Relaxed surfaces of Y3C4 (P4/mnc)

Miller indices refer to the conventional cell with roughly a = 8.1 Å, c = 16.0 Å. A slab's termination, or an adsorbate's site, needn't be the most stable one. Unless it was free, the lattice is the bulk crystal's, which may come from another functional.

A (212) slab (160 C and 120 Y atoms), relaxed in r2SCAN with the first 105 atoms held:
280
Lattice="17.9433 0 0 -3.6727 17.7769 0 0 0 28.5854" pbc="T T F"
Y 2.148 0.399 11.977
C 8.353 12.847 11.983
Y -0.833 14.743 12.014
C 13.152 3.062 12.081
Y 0.593 7.582 12.131
Y -0.1 11.015 12.094
C 14.551 11.202 12.155
Y 8.872 10.447 12.347
Y 13.529 0.545 12.39
C 3.871 17.482 12.411
C 7.065 3.303 12.47
C 6.301 6.916 12.509
C 7.58 7.315 12.529
C 5.579 10.367 12.528
C -3.228 16.204 12.529
C 8.831 7.793 12.573
Y 15.107 8.682 12.609
C 4.815 13.98 12.567
C 10.209 15.881 12.716
C 2.884 4.303 12.756
C 8.317 3.017 12.855
Y 15.304 3.491 12.923
C 15.272 6.08 12.882
C 15.452 11.905 12.855
C 4.18 0.924 13.035
C 2.745 7.921 13.012
C 2.015 11.55 12.97
Y 10.598 13.311 13.024
Y 9.564 5.354 13.124
C 1.238 15.072 13.077
C 9.596 2.765 13.165
C 16.552 5.828 13.192
C 5.744 14.717 13.192
C 4.041 4.542 13.292
C 10.986 10.741 13.331
Y 9.761 0.163 13.438
C 16.037 1.052 13.474
C 17.288 1.53 13.518
C 0.624 1.929 13.538
C 6.48 10.418 13.518
C -1.562 12.642 13.481
C -2.327 16.255 13.52
C -0.14 5.542 13.577
C -0.619 9.14 13.636
Y 11.34 8.3 13.657
Y 12.324 16.175 13.7
Y 6.333 1.263 13.916
C 6.645 15.419 13.892
C 11.717 5.783 13.966
Y 4.085 11.879 14.033
Y 3.352 15.607 13.953
Y 4.777 8.446 14.07
C 12.843 13.775 14.064
Y 12.083 3.207 14.323
Y 6.136 4.975 14.262
Y 13.057 11.312 14.286
Y 7.447 12.989 14.29
C 11.856 0.596 14.409
C 7.409 10.391 14.484
Y 3.111 2.495 14.641
Y 2.368 6.01 14.678
Y 1.626 9.604 14.677
Y 0.884 13.198 14.675
Y 0.141 16.713 14.712
C 13.013 0.835 14.945
C 13.786 8.817 14.869
Y 9.113 16.001 15.03
Y 13.749 6.219 15.063
Y 8.139 7.896 15.067
Y -2.883 14.233 15.091
C 8.353 5.433 15.289
Y -0.833 7.329 15.32
Y -1.525 10.761 15.283
Y 0.593 0.168 15.437
Y -0.1 3.6 15.4
C 9.479 13.425 15.387
C 14.551 3.788 15.461
Y 8.872 3.033 15.653
C 3.871 10.068 15.717
Y 9.856 10.908 15.696
C 5.579 2.952 15.834
C 14.715 8.79 15.835
C 3.392 13.666 15.776
C 2.628 17.279 15.815
C 3.907 17.678 15.835
C 8.831 0.379 15.879
Y 15.107 1.268 15.915
C 4.815 6.566 15.873
C 10.209 8.467 16.022
C -0.789 14.666 16.062
C 15.452 4.491 16.161
C 4.644 13.379 16.161
Y 11.631 13.853 16.229
C 11.6 16.443 16.188
C 2.745 0.507 16.318
C 2.015 4.136 16.276
Y 10.598 5.897 16.33
C 0.507 11.286 16.341
C 1.238 7.657 16.383
Y 5.891 15.717 16.43
C 5.744 7.302 16.498
C 5.923 13.127 16.471
C 12.879 16.191 16.498
C 10.986 3.326 16.637
C 0.368 14.905 16.598
C 12.098 14.923 7.513
Y 11.233 9.684 7.78
Y 9.784 2.026 7.857
Y 5.436 6.715 8.231
C 12.871 15.618 8.219
Y 3.227 17.341 8.224
Y 6.163 3.101 8.289
C 11.459 7.532 8.329
C 0.146 5.137 8.371
Y 4.781 10.371 8.406
Y 4.162 13.789 8.433
Y 11.818 5.122 8.467
Y -0.55 2.934 8.56
Y 0.96 11.279 8.649
Y 12.899 12.951 8.609
C 11.804 2.46 8.713
Y 2.88 4.384 8.745
Y 3.49 0.654 8.791
Y 2.11 7.862 8.78
C 13.188 10.485 8.831
Y 0.636 14.97 8.85
Y 12.496 0.039 9.031
C 9.13 0.124 9.2
C 8.488 3.461 9.247
Y 13.615 7.917 9.199
C 0.591 0.779 9.266
C 7.33 7.08 9.302
C 7.669 14.878 9.279
C 0.782 5.615 9.411
C 7.165 10.749 9.381
C 2.921 11.776 9.374
C 6.434 14.425 9.418
C 8.937 15.283 9.387
Y -2.956 16.106 9.358
C 5.753 1.147 9.528
C 13.866 5.452 9.54
C 8.425 10.392 9.521
C 2.895 15.396 9.542
C 5.024 4.681 9.603
C 4.253 8.429 9.558
C -2.743 13.473 9.62
C 9.75 10.227 9.738
C 1.398 1.687 9.785
Y 14.087 2.926 9.833
C 9.392 4.259 9.814
Y 15.234 10.881 9.761
Y 9.3 12.792 9.814
C -1.462 13.224 9.839
Y 9.753 7.561 9.973
C 4.121 12.011 10.01
C 14.477 0.44 10.13
C -0.566 8.972 10.133
C -0.182 12.907 10.121
C 10.074 0.148 10.152
C 2.406 2.452 10.217
Y 16.062 5.712 10.177
C 16.136 8.505 10.177
C 0.725 9.382 10.194
C -0.568 16.492 10.199
C 1.662 6.035 10.34
Y 11.2 15.697 10.267
C 10.19 5.056 10.522
C 16.47 3.315 10.604
C 11.698 13.196 10.586
Y 7.174 5.283 10.672
Y 6.435 8.689 10.656
Y 7.758 1.518 10.833
Y 4.899 15.932 10.846
Y 16.615 0.864 10.978
Y 11.059 2.642 11.015
Y 11.994 10.615 11.015
Y 6.126 12.403 11.009
C 10.983 0.004 11.133
C 11.796 7.986 11.162
Y 3.134 9.99 11.342
Y 4.566 2.877 11.439
Y 2.444 13.381 11.388
Y 1.62 17.02 11.4
Y 3.847 6.354 11.486
C 13.817 16.202 11.527
C 13.003 8.239 11.564
Y 0.864 3.89 11.786
Y 12.834 5.641 11.772
Y 13.695 13.621 11.805
Y 8.108 15.315 11.782
Y 6.039 10.563 16.711
C 12.181 11.368 16.732
C 14.703 12.241 16.717
C 6.461 3.014 16.837
C 16.373 5.226 16.792
C 15.634 8.803 16.799
C 14.133 15.908 16.843
C 17.369 1.742 16.91
C 13.456 11.805 16.853
Y 11.342 0.857 16.999
Y 12.454 8.752 17.096
C 6.616 8.041 17.188
C 8.02 16.092 17.23
Y 4.064 4.483 17.309
C 12.817 6.339 17.278
Y 3.303 8.193 17.261
Y 2.659 11.644 17.263
Y 4.797 1.003 17.416
Y 13.14 3.868 17.583
Y 7.469 5.587 17.608
C 8.224 10.977 17.697
Y 8.412 13.654 17.684
Y 2.46 15.335 17.713
C 7.379 3.016 17.815
Y 0.066 9.342 17.878
Y -0.667 12.767 17.945
C 13.495 1.37 17.973
Y 1.612 2.2 17.977
Y 0.876 5.774 17.97
Y -1.351 16.372 17.974
Y 9.136 8.545 18.432
Y 10.22 16.647 18.449
Y 8.146 0.422 18.502
Y 15.157 6.781 18.491
C 4.732 15.779 18.452
C 9.145 11.143 18.553
C 10.559 13.921 18.743
C 14.553 1.371 18.811
Y 9.994 3.442 18.918
Y 16.493 3.356 18.906
C 9.37 6.002 18.914
Y 13.577 17.655 18.891
C 2.609 9.838 19.021
Y 5.158 13.507 19.049
C 3.887 2.77 19.117
C 3.451 6.213 19.053
C 3.851 10.283 19.133
C 5.101 10.768 19.122
Y 11.474 11.518 19.126
Y 14.141 13.914 19.064
C 10.267 1.022 19.198
C 1.485 13.275 19.229
C 11.577 14.685 19.201
C -1.616 14.424 19.272
C 0.854 16.614 19.277
C 0.718 3.987 19.399
C 11.236 8.97 19.376
C 1.556 0.273 19.455
C 4.663 5.893 19.488
Y 11.932 6.408 19.543
C -0.462 7.343 19.458
Y 5.58 8.274 19.499
Y 14.983 10.448 19.485
C -0.65 10.939 19.477
C 2.727 13.278 19.467
C 12.405 15.62 19.54
C 14.465 4.783 19.646
C 13.742 8.331 19.6
C 12.527 8.843 19.637
Y 6.919 16.305 19.569
C 1.828 17.468 19.634
C 15.455 1.26 19.738
C 5.947 5.689 19.823
Y 6.042 3.131 19.894
C 6.134 0.787 19.96
C 12.053 3.865 20.008
C 13.322 4.271 20.031
C 13.452 11.958 19.994
C 7.349 13.567 19.972
Y 7.334 11.143 20.195
Y 12.415 1.29 20.287
C 0.058 8.167 20.255
C 7.553 8.649 20.366
C 9.003 16.664 20.424
Y 3.444 0.79 20.505
Y 2.588 4.313 20.469
Y -0.037 14.718 20.571
Y 0.978 10.395 20.716
Y 8.082 6.516 20.814
Y 9.397 14.503 20.869

A (313) slab (200 C and 150 Y atoms), relaxed in r2SCAN with the first 146 atoms held:
350
Lattice="17.9433 0 0 -3.6727 25.4072 0 0 0 28.6925" pbc="T T F"
C 14.13 13.977 12.01
Y 16.418 1.304 12.068
C 11.779 20.38 12.123
C 1.142 22.474 12.107
C 8.183 8.964 12.191
C -1.658 20.013 12.19
Y 15.06 4.771 12.329
Y 0.141 7.279 12.276
C 3.871 0.56 12.408
Y 8.41 11.564 12.447
C 8.044 14.165 12.427
Y 7.667 16.7 12.449
C 7.314 19.163 12.443
C 11.043 24.684 12.358
Y 9.856 1.396 12.496
C 9.479 3.931 12.518
Y 9.113 6.532 12.499
C 13.652 17.536 12.537
Y 6.925 21.752 12.473
C 6.537 24.34 12.502
Y 2.463 13.325 12.616
C 2.808 18.819 12.587
Y -0.561 10.817 12.669
C 9.34 9.132 12.754
C 12.708 21.029 12.839
C 2.071 23.123 12.822
C -2.435 23.49 12.755
C 3.392 4.119 12.935
Y 1.104 16.792 12.877
C 0.507 1.687 13.185
Y 14.863 8.406 13.155
Y -1.305 14.297 13.163
C 4.644 3.785 13.279
C 17.155 5.074 13.348
Y 0.412 20.2 13.287
C 11.943 24.606 13.348
Y 11.631 4.246 13.408
C 2.628 7.697 13.444
Y 6.088 0.88 13.486
C 3.907 8.09 13.515
C 3.736 18.666 13.541
Y 9.384 19.605 13.464
Y 8.651 24.503 13.516
C 12.364 1.757 13.637
C 5.923 3.495 13.554
C 5.159 8.558 13.621
Y 14.171 11.814 13.566
Y 10.076 14.454 13.572
Y -2.047 17.861 13.629
C 9.17 22.076 13.564
C 2.972 23.729 13.608
C 13.616 2.224 13.743
C 11.6 6.82 13.705
Y 5.199 11.219 13.743
C 10.878 11.993 13.65
C 4.68 13.646 13.694
C 10.114 17.055 13.717
Y 3.774 21.267 13.686
Y -0.321 23.907 13.693
C 14.895 2.618 13.814
Y 11.435 9.434 13.772
Y 4.466 16.116 13.794
C 0.368 5.241 13.91
Y 5.891 6.068 13.85
C 1.907 11.115 13.911
C 12.879 6.529 13.979
Y 13.438 15.521 13.971
Y 2.66 1.909 14.103
C -0.928 8.628 14.073
Y -2.788 21.424 14.095
C 14.13 6.195 14.323
C 11.779 12.598 14.436
C 1.142 14.693 14.42
Y 12.746 18.929 14.381
C 8.183 1.183 14.504
C -1.658 12.231 14.504
Y 11.387 22.397 14.642
Y -3.532 24.905 14.589
C 8.044 6.384 14.74
C 11.043 16.903 14.672
C 0.198 18.185 14.721
Y 8.41 3.783 14.76
Y 7.667 8.919 14.762
C 7.314 11.382 14.756
Y 6.925 13.97 14.786
C 6.537 16.559 14.815
Y 6.183 19.021 14.81
C 5.806 21.557 14.831
Y 5.44 24.157 14.812
Y 2.463 5.544 14.929
C 13.652 9.755 14.851
C 2.808 11.037 14.9
Y 17.382 3.035 14.982
C 9.34 1.35 15.067
C 2.071 15.342 15.136
C 15.508 15.709 15.068
Y 1.104 9.011 15.19
C 12.708 13.247 15.152
C -0.28 21.745 15.248
Y 14.863 0.624 15.469
Y 16.638 6.516 15.476
C 14.778 19.312 15.498
Y 0.412 12.419 15.601
C 0.971 21.411 15.593
C 11.943 16.825 15.661
Y 7.959 21.872 15.721
C 13.482 22.699 15.661
C 3.907 0.309 15.828
Y 9.384 11.824 15.778
Y 8.651 16.721 15.829
Y 2.416 18.506 15.799
C -1.045 25.323 15.757
C 5.159 0.776 15.934
Y 14.171 4.033 15.879
Y 10.076 6.673 15.885
Y 15.897 10.079 15.942
C 3.736 10.885 15.854
C 9.17 14.295 15.877
C 2.972 15.948 15.921
C 2.251 21.121 15.867
C 10.878 4.211 15.963
C 4.68 5.864 16.007
C 10.114 9.274 16.031
Y 3.774 13.486 15.999
Y -0.321 16.126 16.006
C 8.691 19.382 15.951
C 7.927 24.445 16.018
Y 11.435 1.653 16.086
Y 5.199 3.437 16.056
Y 4.466 8.335 16.107
C 9.943 19.85 16.057
C 11.222 20.243 16.128
C 1.907 3.334 16.224
C -3.304 22.867 16.224
Y 2.219 23.694 16.164
Y 13.438 7.74 16.284
C 9.206 24.155 16.292
C 17.015 0.846 16.386
Y 15.155 13.643 16.408
Y -1.013 19.534 16.416
C 10.458 23.821 16.637
C 11.779 4.817 16.749
C 1.142 6.911 16.733
Y 12.746 11.148 16.694
C 16.285 4.45 16.817
C 4.51 18.809 16.818
Y 0.726 22.909 7.844
C 0.914 20.574 8.254
Y -3.038 23.787 8.617
C 15.69 6.317 8.726
Y -0.106 1.824 8.878
Y -0.036 5.229 9.039
C 4.04 23.761 8.975
Y 8.759 1.459 9.141
Y 14.238 4.426 9.055
C 2.793 23.316 9.091
C 5.308 24.136 9.117
C 14.802 1.954 9.242
Y 8.137 6.018 9.184
C 0.112 20.743 9.218
C -0.753 23.818 9.23
C 8.534 3.816 9.32
Y 5.826 21.726 9.254
Y 11.547 24.928 9.274
C 13.191 22.042 9.549
C 12.015 22.603 9.494
C 8.525 16.258 9.565
C 5.767 1.436 9.675
Y 1.037 11.611 9.811
C 15.687 2.681 9.902
Y 16.302 9.016 9.865
C 14.471 21.782 9.854
C 1.693 2.388 10.039
C 15.509 6.632 9.991
C 13.699 25.274 10.132
C 10.252 6.795 10.241
Y 15.22 12.557 10.184
C 7.973 21.793 10.165
C 10.921 1.5 10.257
Y 10.58 4.092 10.271
C 5.14 4.754 10.301
Y 9.27 14.059 10.349
Y 0.432 15.03 10.251
C 9.233 17.02 10.277
Y 8.489 19.459 10.317
Y 7.494 24.508 10.259
C 16.584 3.506 10.446
C 4.011 8.289 10.394
Y 10.036 9.257 10.396
Y 2.431 21.167 10.422
C 9.817 11.758 10.461
Y -0.472 18.683 10.548
Y 1.073 24.749 10.507
C 6.657 1.177 10.583
Y 3.939 2.711 10.68
C 1.069 5.907 10.674
C 5.954 5.645 10.778
C 0.361 9.684 10.758
C 3.473 11.848 10.88
Y 14.829 16.187 10.879
Y -1.302 22.092 10.903
C 12.99 4.464 10.998
Y 3.313 6.276 11.003
C -0.78 12.969 10.982
Y 13.018 1.903 11.061
Y 12.418 6.885 11.123
C 4.737 11.463 11.077
C 15.398 7.133 11.228
Y 6.033 8.741 11.246
Y 14.097 19.708 11.179
Y 10.087 22.228 11.156
Y 7.288 3.596 11.281
C 6.997 6.294 11.346
C 12.42 9.539 11.295
C 13.656 10.009 11.34
Y 11.761 12.025 11.323
C 4.045 15.995 11.276
C 4.642 21.343 11.286
Y 1.602 0.307 11.366
C 7.695 1.019 11.432
C 14.93 10.457 11.448
C 6.029 11.32 11.411
C 11.603 14.654 11.447
C 2.792 15.564 11.353
Y 5.119 18.859 11.442
C 10.862 19.719 11.409
C 10.121 24.816 11.37
Y 5.637 13.824 11.52
C 5.324 16.356 11.454
Y 11.38 17.241 11.549
Y 4.405 23.945 11.505
Y 2.687 9.569 11.623
C 0.422 13.103 11.624
C -0.845 16.498 11.554
C 1.878 18.991 11.643
C 12.869 14.35 11.691
Y 13.426 23.272 11.7
Y 0.887 3.796 11.827
Y 11.418 14.608 16.904
Y 14.405 17.044 16.923
C 11.05 9.001 16.952
C 4.292 23.954 16.991
Y 7.649 1.112 17.09
C 7.256 3.63 17.113
Y 6.941 6.216 17.111
Y 4.739 21.443 17.104
C 13.739 1.989 17.161
C 2.783 3.269 17.233
C 15.617 7.854 17.194
Y 6.33 11.296 17.172
Y 13.711 20.684 17.238
Y -1.273 23.102 17.231
C 6.497 8.815 17.295
C 0.187 10.469 17.259
C 5.778 13.781 17.306
Y 5.587 16.311 17.284
C 2.092 7.599 17.398
C 5.652 18.86 17.442
Y 1.102 1.217 17.465
C 12.692 5.451 17.498
Y 13.002 24.181 17.644
C -0.275 13.976 17.723
Y 11.108 18.239 17.725
C 14.743 11.729 17.812
Y 0.443 4.667 17.879
C 0.997 13.583 17.935
C 13.425 14.891 17.927
C 11.841 8.734 17.958
C 9.787 1.488 18.143
Y 9.42 3.972 18.075
C 3.004 8.244 18.129
Y 8.799 9.059 18.148
Y 2.466 10.722 18.052
C 8.581 11.595 18.147
C 2.274 13.295 18.063
Y 8.294 14.106 18.076
C -1.117 17.502 18.147
Y 15.9 2.369 18.217
C 3.7 3.129 18.22
C 11.108 12.387 18.207
Y 2.107 15.902 18.227
C 7.911 16.661 18.202
C 0.167 17.925 18.239
C 9.194 6.573 18.255
Y -0.332 8.218 18.321
C 9.866 11.949 18.3
C 1.41 18.384 18.268
C 6.904 21.589 18.279
Y 10.491 21.708 18.29
Y 6.59 24.354 18.324
Y 3.759 5.738 18.422
Y 7.861 19.213 18.372
C -1.592 20.81 18.365
Y 1.429 21.055 18.44
Y 4.46 0.592 18.502
C 9.187 16.434 18.534
Y 15.211 5.813 18.563
C 14.617 15.043 18.589
C 0.85 23.453 18.578
Y -1.079 11.829 18.726
C 10.425 16.01 18.75
C 7.92 22.309 18.82
C 10.865 1.36 18.949
C 13.286 18.327 18.878
C -2.717 24.473 18.999
Y 10.041 25.223 18.978
C 12.656 21.624 19.146
Y 11.349 6.685 19.161
C 4.035 16.111 19.16
Y 3.797 18.661 19.174
C 10.08 19.625 19.233
C 8.751 23.206 19.243
C 6.562 0.977 19.288
Y 12.819 3.305 19.264
Y 6.28 3.417 19.31
Y 5.334 8.524 19.302
Y 13.487 12.908 19.276
Y 4.506 13.782 19.272
C 3.596 21.13 19.335
Y 3.244 23.847 19.293
C 0.186 2.639 19.404
C 5.852 6.173 19.43
C 5.012 11.139 19.35
Y -1.398 15.428 19.436
C -1.733 21.363 19.588
C -1.835 25.248 19.625
C -0.623 6.224 19.729
Y -2.511 18.982 19.68
C 11.804 1.059 19.788
Y 12.749 16.257 19.762
C 12.284 24.954 19.786
C 14.962 3.878 19.887
C 0.652 5.934 20.021
C 3.939 11.071 20.007
C 1.809 5.329 20.073
C 5.304 24.104 20.235
Y 2.317 3.001 20.289
C 10.799 4.613 20.276
Y 8.011 6.139 20.332
C 2.671 0.55 20.376
Y 8.71 1.092 20.409
Y 12.005 19.798 20.382
Y 5.663 21.911 20.412
C 8.354 3.706 20.452
Y 13.722 22.952 20.473
Y -0.406 23.495 20.514
Y 17.679 0.712 20.641
C 9.634 4.092 20.555
C -1.982 21.72 20.827
Y 16.9 4.177 20.943

A (103) slab (120 C and 90 Y atoms), relaxed in r2SCAN:
210
Lattice="8.118 0 0 0 29.1406 0 0 0 29.3632" pbc="T T F"
Y 7.913 22.028 8.071
C 5.733 13.428 8.238
C 6.39 27.999 8.26
Y 8.06 12.787 8.471
Y 4.078 27.312 8.514
C 6.853 6.814 8.744
Y 4.768 11.124 8.692
C 5.751 21.533 8.668
Y 7.404 25.701 8.683
C 2.317 12.059 8.799
C 5.187 14.505 8.751
C 6.969 29.049 8.79
Y 3.364 20.907 8.919
C 1.706 26.646 8.904
Y 0.895 6.167 8.957
Y 7.175 16.122 9.212
Y 4.987 1.491 9.259
C 0.827 20.397 9.395
C 4.031 18.676 9.501
C 7.285 0.895 9.633
C 0.339 3.881 9.583
C 3.196 5.653 9.639
C 7.293 10.792 9.59
C 4.879 15.502 9.585
Y 1.77 9.803 9.661
C 4.881 25.391 9.668
Y 5.587 5.159 9.78
Y 2.314 24.356 9.763
Y 6.509 19.677 9.932
C 8.097 23.776 9.863
C 4.028 9.394 10.004
C 2.822 12.37 9.984
Y 2.5 14.912 10.01
Y 1.543 0.297 10.082
C 1.187 26.926 10.09
Y 6.452 8.417 10.184
C 0.05 14.226 10.279
Y 5.701 23.029 10.312
C 3.977 28.777 10.326
C 7.993 4.483 10.601
Y 1.582 18.395 10.744
C 4.077 19.153 10.695
Y 2.533 3.75 10.826
C 6.839 11.081 10.819
C 3.28 22.333 10.848
C 5.343 25.653 10.901
C 0.814 7.796 10.968
Y 5.778 13.602 10.993
C 7.318 17.633 11.023
Y 6.387 28.126 11.04
C 4.906 3.008 11.065
C 3.306 12.866 11.137
Y 3.292 7.219 11.177
Y 0.803 21.725 11.233
C 0.728 27.437 11.246
Y 7.313 2.282 11.641
Y 4.842 16.897 11.597
C 1.13 8.766 11.841
Y 0.837 12.334 11.777
Y 3.202 26.853 11.834
C 2.451 16.343 11.946
C 2.966 23.187 11.872
C 1.609 1.729 12.046
C 5.673 6.603 12.037
C 6.549 11.434 12.068
C 6.509 21.163 12.063
Y 4.08 10.587 12.169
Y 8.105 25.145 12.214
C 5.612 25.981 12.161
Y 0.036 15.579 12.447
C 2.479 24.386 12.365
Y 4.019 0.964 12.508
C 1.538 9.9 12.455
Y 8.095 6.025 12.636
Y 4.037 20.632 12.659
C 5.302 7.621 12.823
C 1.577 19.808 12.906
C 6.864 22.181 12.857
C 6.495 0.319 13.04
C 2.455 5.246 12.979
C 5.662 14.927 12.98
Y 4.872 4.216 13.163
Y 7.308 18.8 13.174
Y 3.293 14.202 13.383
Y 0.755 28.741 13.441
C 4.861 8.581 13.648
Y 7.293 9.469 13.587
C 7.297 23.144 13.686
Y 4.858 24.017 13.652
C 0.853 13.549 13.799
C 7.321 3.861 13.931
C 3.193 28.09 13.873
Y 1.709 2.937 14.045
Y 2.338 17.525 13.986
C 4.833 18.467 13.992
C 4.037 11.839 14.117
C 2.825 5.563 14.222
Y 6.461 12.793 14.189
C 1.229 20.133 14.159
C 0.015 26.355 14.16
Y 5.706 27.347 14.268
Y 2.322 8.186 14.39
Y 1.745 22.753 14.417
C 4.058 2.429 14.646
C 0.004 16.986 14.551
C 8.117 7.359 14.717
C 4.063 21.943 14.812
Y 5.804 16.176 14.946
Y 6.381 1.603 14.973
C 6.884 4.225 15.141
Y 1.647 11.582 15.095
C 4.074 12.574 15.203
C 5.288 18.796 15.204
Y 2.402 26.135 15.174
C 8.096 27.09 15.246
Y 5.768 6.851 15.319
C 3.262 5.928 15.432
C 0.774 20.462 15.371
Y 6.397 21.404 15.377
C 7.252 10.839 15.491
C 4.912 25.38 15.564
C 0.802 1.207 15.715
Y 0.799 14.912 15.711
C 3.238 15.785 15.677
Y 3.234 0.319 15.777
Y 4.814 10.188 15.923
Y 7.352 24.727 15.98
Y 0.813 5.573 16.2
Y 3.249 20.129 16.19
C 2.436 9.47 16.323
C 6.514 4.542 16.384
C 1.603 24.002 16.383
C 1.243 2.167 16.54
C 2.805 16.748 16.506
C 5.636 19.121 16.457
Y 4.036 3.764 16.727
Y 8.096 18.297 16.704
Y 8.078 8.825 16.855
Y 4.095 23.35 16.917
C 5.597 29.029 16.909
C 6.538 14.543 16.998
Y 4.046 13.784 17.149
C 1.553 12.948 17.202
Y 0.021 28.342 17.194
C 1.614 3.185 17.326
C 5.668 8.06 17.317
C 2.45 17.766 17.3
C 2.49 27.495 17.295
C 6.51 22.586 17.418
C 5.189 1.023 17.522
Y 7.261 12.076 17.529
C 7.025 15.742 17.491
Y 4.896 26.595 17.586
Y 3.254 7.506 17.722
Y 0.783 22.032 17.767
C 4.787 11.492 18.117
Y 4.862 17.204 18.13
Y 7.351 2.569 18.186
C 7.365 26.063 18.226
C 0.847 6.781 18.299
Y 2.328 10.803 18.323
C 3.259 21.296 18.34
C 4.873 1.992 18.395
Y 1.719 25.327 18.37
Y 6.592 6.038 18.538
C 1.284 13.276 18.462
C 7.339 16.596 18.516
C 2.78 27.848 18.545
Y 5.641 20.534 18.619
C 0.018 19.776 18.668
C 3.934 5.305 18.762
C 8.036 10.152 19.037
Y 1.642 15.9 19.051
C 4.109 24.703 19.085
Y 2.393 1.371 19.179
Y 5.602 9.491 19.281
C 5.246 12.003 19.273
C 8.087 0.394 19.359
Y 2.45 19.252 19.431
Y 6.559 24.017 19.353
C 6.881 26.559 19.379
C 4.038 15.153 19.5
Y 1.528 4.629 19.584
Y 6.373 14.573 19.6
C 7.255 4.135 19.724
C 3.226 8.893 19.73
C 0.822 13.538 19.695
Y 5.829 29.126 19.702
C 4.398 5.908 19.781
C 0.82 23.427 19.779
C 3.234 28.137 19.773
C 8.09 20.253 19.862
C 4.886 18.532 19.968
Y 0.928 8.297 20.104
Y 3.116 22.807 20.151
Y 4.954 3.621 20.406
Y 7.423 18.022 20.444
C 5.765 12.283 20.459
C 2.794 2.975 20.619
C 2.91 9.88 20.574
C 1.128 24.424 20.612
C 6.376 26.87 20.565
Y 3.345 13.228 20.681
C 1.692 17.396 20.695
Y 0.709 27.805 20.671
Y 0.019 11.617 20.849
Y 4.001 26.142 20.892
C 2.331 10.93 21.104
C 1.674 25.501 21.125
Y 3.854 16.901 21.292
